Relaxed structures: I4/mmm Hf3Te2(001) on Im-3m W(110)

5 cells of Hf3Te2(001) on 10 of W(110), with [1-10] along [1-13]; the film is strained by +3.8% and +0.4% in the plane and −1.0% along its normal. The learned potential PET-MAD placed the film on the substrate, for up to three pairs of terminations. DFT then relaxed up to 6 Å on each side of the interface, with the rest of the substrate held and the rest of the film rigid, and the same atoms of each slab alone.

The interface (30 Hf, 20 Te and 60 W atoms), relaxed in r2SCAN+rVV10:
110
Lattice="0.9119 5.1584 0 -13.6782 0 0 0 0 43.2" pbc="T T F"
W -12.765 1.292 7.453
W -10.03 1.292 7.453
W -7.294 1.292 7.453
W -4.559 1.292 7.453
W -1.823 1.292 7.453
W -10.942 3.872 7.453
W -8.206 3.872 7.453
W -5.47 3.872 7.453
W -2.735 3.872 7.453
W 0.001 3.872 7.453
W -10.941 0.001 9.604
W -8.206 0.001 9.604
W -5.47 0.001 9.604
W -2.734 0.001 9.604
W 0.001 0.001 9.604
W -11.853 2.58 9.604
W -9.118 2.58 9.604
W -6.382 2.58 9.604
W -3.646 2.58 9.604
W -0.911 2.58 9.604
W -12.766 1.29 11.832
W -10.031 1.29 11.832
W -7.295 1.29 11.832
W -4.559 1.29 11.832
W -1.824 1.29 11.832
W -10.943 3.869 11.832
W -8.207 3.869 11.832
W -5.471 3.869 11.832
W -2.736 3.869 11.832
W 0 3.869 11.832
W -10.936 0.003 14.065
W -8.205 0.003 14.073
W 0 0 14.056
W -11.851 2.581 14.059
W -9.114 2.58 14.07
W -6.383 2.579 14.072
W -3.653 2.578 14.071
W -0.916 2.577 14.059
W -4.562 5.156 14.073
W -1.831 5.156 14.066
W -12.758 1.303 16.272
W -10.021 1.313 16.312
W -7.29 1.31 16.314
W -4.568 1.286 16.315
W -1.838 1.28 16.293
W -5.477 3.849 16.314
W -2.746 3.846 16.312
W -10.929 3.879 16.293
W -8.199 3.874 16.315
W -0.01 3.856 16.272
W 0 0 18.402
W -10.947 0.025 18.484
W -8.214 0.05 18.456
W -3.652 2.548 18.548
W -11.887 2.606 18.471
W -9.116 2.611 18.547
W -0.881 2.553 18.472
W -4.553 5.11 18.456
W -1.821 5.135 18.484
W -6.384 2.58 18.596
Te -10.669 1.835 20.838
Te -2.1 3.331 20.838
Te -5.255 1.114 20.871
Te -7.515 4.051 20.871
Te -0.001 0.005 21.023
Hf -7.95 1.487 21.996
Hf -4.819 3.678 21.996
Hf -2.618 0.689 22.122
Hf -10.151 4.478 22.125
Hf 0.455 2.584 22.16
Hf -0.002 0.005 23.846
Hf -5.291 1.088 23.769
Hf -10.565 1.989 23.781
Hf -2.204 3.178 23.78
Hf -7.478 4.079 23.769
Hf -2.646 0.52 25.466
Hf -7.935 1.552 25.466
Hf 0.455 2.584 25.466
Hf -4.834 3.615 25.466
Hf -10.123 4.647 25.466
Te -0.005 0.003 26.764
Te -5.294 1.034 26.764
Te -10.583 2.066 26.764
Te -2.193 3.098 26.764
Te -7.482 4.13 26.764
Te -2.649 0.518 29.839
Te -7.938 1.55 29.839
Te 0.452 2.581 29.839
Te -4.837 3.613 29.839
Te -10.126 4.645 29.839
Hf 0 0.003 31.138
Hf -5.289 1.035 31.138
Hf -10.577 2.067 31.138
Hf -2.188 3.098 31.138
Hf -7.477 4.13 31.138
Hf -2.644 0.518 32.807
Hf -7.933 1.55 32.807
Hf 0.457 2.581 32.807
Hf -4.832 3.613 32.807
Hf -10.121 4.645 32.807
Hf 0.001 0.003 34.467
Hf -5.288 1.035 34.467
Hf -10.577 2.066 34.467
Hf -2.188 3.098 34.467
Hf -7.477 4.13 34.467
Te -2.643 0.517 35.769
Te -7.932 1.549 35.769
Te 0.457 2.58 35.769
Te -4.832 3.612 35.769
Te -10.121 4.644 35.769

The strained slab of I4/mmm Hf3Te2(001) alone (30 Hf and 20 Te atoms), relaxed in r2SCAN+rVV10:
50
Lattice="0.9119 5.1584 0 -13.6782 0 0 0 0 28" pbc="T T F"
Te -0.003 0.012 6.486
Te -5.292 1.043 6.486
Te -10.581 2.075 6.486
Te -2.191 3.107 6.486
Te -7.48 4.138 6.486
Hf -2.647 0.527 7.804
Hf -7.936 1.559 7.805
Hf 0.453 2.591 7.804
Hf -4.836 3.622 7.805
Hf -10.125 4.654 7.804
Hf -0.003 0.011 9.473
Hf -5.292 1.043 9.473
Hf -10.581 2.075 9.473
Hf -2.192 3.106 9.473
Hf -7.481 4.138 9.473
Hf -2.647 0.528 11.165
Hf -7.936 1.559 11.165
Hf 0.453 2.591 11.165
Hf -4.836 3.623 11.165
Hf -10.125 4.654 11.165
Te -0.006 0.01 12.462
Te -5.295 1.042 12.462
Te -10.584 2.074 12.462
Te -2.195 3.105 12.462
Te -7.484 4.137 12.462
Te -2.65 0.525 15.537
Te -7.939 1.557 15.537
Te 0.45 2.589 15.537
Te -4.839 3.62 15.537
Te -10.128 4.652 15.537
Hf -0.001 0.011 16.836
Hf -5.29 1.042 16.836
Hf -10.579 2.074 16.836
Hf -2.19 3.106 16.836
Hf -7.479 4.137 16.836
Hf -2.646 0.525 18.505
Hf -7.935 1.557 18.505
Hf 0.455 2.589 18.505
Hf -4.834 3.62 18.505
Hf -10.123 4.652 18.505
Hf -0.001 0.01 20.165
Hf -5.29 1.042 20.165
Hf -10.579 2.074 20.165
Hf -2.19 3.105 20.165
Hf -7.479 4.137 20.165
Te -2.645 0.525 21.468
Te -7.934 1.556 21.468
Te 0.456 2.588 21.468
Te -4.833 3.62 21.468
Te -10.122 4.651 21.468
